Relaxed surfaces of TiCo3 (Pm-3m)

Miller indices refer to the conventional cell with roughly a = 3.6 Å. A slab's termination, or an adsorbate's site, needn't be the most stable one. Unless it was free, the lattice is the bulk crystal's, which may come from another functional.

A (111) slab with O added as an adsorbate (Co12OTi4, net moment 12.3 μB), relaxed in RPBE with the first 8 atoms held:
17
Lattice="5.1452 0 0 2.5726 4.4558 0 0 0 21.0015" pbc="T T F"
Ti 0 0 6.11
Co 2.573 0.013 6.155
Co 1.298 2.221 6.155
Co 3.847 2.221 6.155
Co 1.282 0.74 8.177
Co 3.863 0.74 8.177
Co 2.573 2.975 8.177
Ti 5.145 2.971 8.229
Ti 2.585 1.479 10.267
Co 5.139 1.453 10.316
Co 6.457 3.735 10.316
Co 3.864 3.711 10.355
Co 6.394 2.25 12.207
Co 3.897 2.255 12.41
Co 5.141 4.41 12.41
Ti 2.603 4.439 12.535
O 3.821 0.765 13.589

A (111) slab with O added as an adsorbate (Co12OTi4, net moment 12.6 μB), relaxed in RPBE with the first 8 atoms held:
17
Lattice="5.1452 0 0 2.5726 4.4558 0 0 0 21.0015" pbc="T T F"
Ti 0 0 6.11
Co 2.573 0.013 6.155
Co 1.298 2.221 6.155
Co 3.847 2.221 6.155
Co 1.282 0.74 8.177
Co 3.863 0.74 8.177
Co 2.573 2.975 8.177
Ti 5.145 2.971 8.229
Ti 2.602 1.469 10.272
Co 5.143 1.467 10.319
Co 3.851 3.718 10.337
Co 6.447 3.724 10.319
Co 6.422 2.234 12.225
Co 3.891 2.201 12.403
Co 5.185 4.442 12.403
Ti 0 0 12.526
O 3.874 3.704 13.616
